Relaxed point defects in CoSc2O4 (Pnma)

Each is one defect in a periodic cell, named by the atoms that it adds and removes. Nearby atoms may have rearranged, and its site needn't be the most stable one. Unless it was free, the lattice is the bulk crystal's, which may come from another functional.

One O vacancy (Co16O63Sc32, net moment 2 μB), relaxed in r2SCAN+U:
111
Lattice="9.0085 -6.1751 0 18.0171 0 0 0 0 11.3482" pbc="T T T"
O 12.206 -0.831 0.16
O 3.283 -0.726 0.18
O 12.225 -3.881 0.27
O 23.554 -5.385 0.382
O 8.396 -5.278 0.528
O 17.347 -2.428 0.519
O 5.579 -2.305 0.469
O 17.367 -5.413 0.55
O 14.588 -2.364 0.616
O 8.333 -2.322 0.602
O 14.618 -5.414 0.673
Co 6.927 -3.904 0.663
Sc 9.801 -3.857 1.091
Sc 18.744 -3.857 1.094
Sc 9.717 -0.751 1.209
Sc 18.543 -0.775 1.183
Co 16 -3.894 1.37
Sc 21.765 -5.419 1.459
Sc 3.709 -2.319 1.463
Co 6.876 -0.98 1.563
Sc 12.695 -2.346 1.721
Sc 12.701 -5.481 1.788
O 19.705 -2.296 1.938
O 10.695 -5.434 1.995
O 19.78 -5.39 2.037
Co 15.359 -0.823 2.002
O 10.73 -2.291 2.092
O 13.346 -0.732 2.694
O 17.432 -3.907 2.805
O 21.883 -3.849 2.808
O 17.318 -0.794 2.779
O 8.415 -0.722 2.834
O 8.834 -3.843 3.017
O 3.879 -0.911 3.008
O 12.718 -3.925 3.14
O 6.265 -2.249 3.363
O 24.3 -5.448 3.452
O 15.241 -2.324 3.59
O 15.059 -5.379 3.787
Co 10.768 -3.853 3.787
Co 20.392 -4.799 3.946
Co 20.537 -2.326 3.956
Sc 8.208 -5.414 4.081
Sc 17.111 -5.386 4.142
Sc 8.204 -2.298 4.103
Sc 17.273 -2.338 4.077
Sc 23.323 -3.887 4.241
Sc 14.222 -3.704 4.542
Sc 5.293 -0.917 4.499
Sc 14.338 -0.724 4.665
Co 11.492 -0.866 5.017
O 18.961 -5.432 5.215
O 22.056 -5.355 5.155
O 9.975 -5.245 5.235
O 9.966 -2.369 5.246
O 19.018 -2.28 5.226
O 13.007 -2.198 5.197
O 4.239 -2.485 5.288
O 7.287 -3.836 5.485
O 7.599 -0.803 5.549
O 16.647 -0.761 5.5
O 16.664 -3.803 5.571
Sc 18.644 -3.829 6.643
Sc 18.661 -0.709 6.558
Sc 9.714 -3.837 6.724
Sc 9.486 -0.772 6.692
O 14.302 -3.941 6.755
O 5.311 -0.607 6.799
Co 15.823 -5.358 6.885
Co 6.741 -2.357 6.897
Co 15.924 -2.245 6.898
O 14.469 -0.747 6.939
Co 24.833 -5.317 6.963
Sc 21.846 -5.373 7.231
Sc 3.801 -2.277 7.233
O 11.494 -0.768 7.238
Sc 12.897 -2.296 7.251
O 2.526 -0.689 7.298
O 11.572 -3.839 7.413
O 20.53 -3.843 7.38
Sc 12.88 -5.381 7.506
O 23.441 -3.852 7.586
O 8.691 -5.369 7.71
O 17.669 -5.373 7.722
O 8.617 -2.345 7.733
O 17.752 -2.265 7.712
O 22.127 -5.557 9.3
O 4.137 -2.158 9.312
O 13.221 -5.372 9.444
O 13.253 -2.36 9.36
O 7.024 -0.791 9.645
O 16.057 -0.756 9.644
O 15.975 -3.861 9.654
Sc 8.42 -5.437 9.804
Sc 17.317 -5.392 9.833
Sc 8.402 -2.28 9.826
Sc 17.336 -2.338 9.821
O 7.081 -3.864 9.883
Sc 23.074 -3.874 9.929
Co 20.324 -5.417 10.158
O 18.903 -3.879 10.15
O 9.995 -3.826 10.185
Co 11.413 -2.292 10.215
Co 20.339 -2.311 10.174
O 9.915 -0.777 10.186
O 18.934 -0.774 10.246
Co 11.384 -5.425 10.336
Sc 14.199 -0.795 10.423
Sc 14.119 -3.844 10.52
Sc 5.179 -0.761 10.476
O 21.226 -3.845 11.345
